Relaxed structures: Tm on ZnTe(110)

The contact is strained to fit the semiconductor's face, in one or more orientations, and the learned potential PET-MAD chose the terminations. DFT then relaxed each cell, with the semiconductor's middle held.

A periodic cell with two interfaces (Te45Tm40Zn38), relaxed in r2SCAN:
123
Lattice="4.3237 6.1147 0 -8.6474 6.1147 0 -1.9274 0.005 44.3941" pbc="T T T"
Te -2.162 1.529 1.081
Zn -8.647 6.115 1.081
Zn -4.324 6.115 1.081
Zn 0 6.115 1.081
Te -6.486 7.643 1.081
Te -2.162 7.643 1.081
Zn -2.162 3.057 3.243
Te -4.324 4.586 3.243
Te 0 4.586 3.243
Zn -6.486 9.172 3.243
Zn -2.162 9.172 3.243
Te -4.324 10.701 3.243
Te -2.162 1.529 5.405
Zn -8.647 6.115 5.405
Zn -4.324 6.115 5.405
Zn 0 6.115 5.405
Te -6.486 7.643 5.405
Te -2.162 7.643 5.405
Te -0.053 4.504 7.538
Zn -2.165 9.195 7.546
Zn -6.416 9.275 7.523
Zn -2.258 2.964 7.642
Te -4.266 10.849 7.6
Te -4.348 4.585 7.658
Te -2.196 7.512 9.563
Zn -0.121 5.97 9.734
Zn -8.488 6.477 9.674
Te -6.406 8.144 9.893
Te -2.3 1.44 9.999
Zn -4.386 5.452 10.273
Te -3.648 10.893 11.681
Zn -3.337 3.435 11.829
Tm 2.115 4.492 11.846
Tm -3.867 7.902 11.875
Te -0.701 4.554 11.995
Tm -5.479 4.988 13.138
Zn -2.746 5.412 13.474
Te -6.27 8.127 13.793
Te -1.536 8.236 13.951
Te 2.289 6.246 14.352
Tm -3.196 3.038 15.156
Tm -0.521 5.829 15.37
Tm -3.852 7.032 15.477
Tm -8.104 6.607 15.924
Zn -5.321 4.75 16.235
Tm -6.362 9.873 16.32
Te -0.676 3.222 16.858
Te -3.469 9.806 16.891
Zn -5.819 6.945 17.393
Tm -1.03 8.18 18.096
Tm -3.074 5.042 18.214
Tm -7.558 8.107 19.089
Tm -5.074 11.329 19.121
Tm -2.187 1.969 19.341
Tm 0.21 5.16 19.286
Tm -4.188 8.092 19.425
Tm -6.212 5.086 19.463
Tm -1.91 6.554 21.323
Tm -4.183 3.576 21.44
Tm -6.367 9.691 21.719
Tm -8.289 6.576 21.9
Tm 1.32 6.62 22.293
Tm -3.172 9.493 22.277
Tm -0.911 3.492 22.424
Tm -5.062 6.772 22.379
Tm -0.826 8.014 24.363
Tm -3.114 5.144 24.536
Tm -5.33 11.261 24.525
Tm -6.369 4.945 24.731
Tm -7.224 8.135 24.856
Tm 0.085 5.041 25.425
Tm -1.976 2.18 25.522
Tm -3.861 8.494 25.689
Zn -6.195 10.091 26.929
Te -5.425 6.351 27.224
Tm -4.778 3.19 27.422
Zn 0.947 6.848 27.517
Te 0.134 2.635 27.731
Tm -8.345 5.55 27.812
Tm -2.115 6.009 27.909
Te -3.09 8.825 28.784
Zn 1.982 5.148 29.071
Tm -6.042 8.328 29.633
Tm -1.896 2.017 29.822
Zn -0.07 6.42 29.79
Te -3.709 4.464 30.022
Te -7.818 6.001 30.824
Tm -6.229 3.457 31.44
Tm -6.32 11.341 31.842
Te 0.091 3.261 31.87
Tm -1.842 5.736 31.922
Te -4.192 7.826 32.332
Te 0.481 7.597 32.499
Te -6.205 4.556 34.451
Zn 0.238 3.206 34.617
Te -1.979 4.658 34.747
Zn -4.027 9.126 34.662
Zn -4.077 3.057 34.759
Te -6.147 10.72 34.768
Zn -6.248 6.063 36.749
Te -8.371 7.668 36.74
Te -4.109 7.633 36.832
Zn -1.953 6.161 36.89
Zn 2.45 6.167 36.879
Te 0.245 7.619 36.863
Zn -4.089 3.062 38.989
Zn 0.234 3.062 38.989
Te -6.251 4.591 38.989
Te -1.927 4.591 38.989
Zn -4.089 9.177 38.989
Te -6.251 10.706 38.989
Zn -6.251 6.12 41.151
Zn -1.927 6.12 41.151
Zn 2.396 6.12 41.151
Te -8.413 7.648 41.151
Te -4.089 7.648 41.151
Te 0.234 7.648 41.151
Zn -4.089 3.062 43.313
Zn 0.234 3.062 43.313
Te -6.251 4.591 43.313
Te -1.927 4.591 43.313
Zn -4.089 9.177 43.313
Te -6.251 10.706 43.313
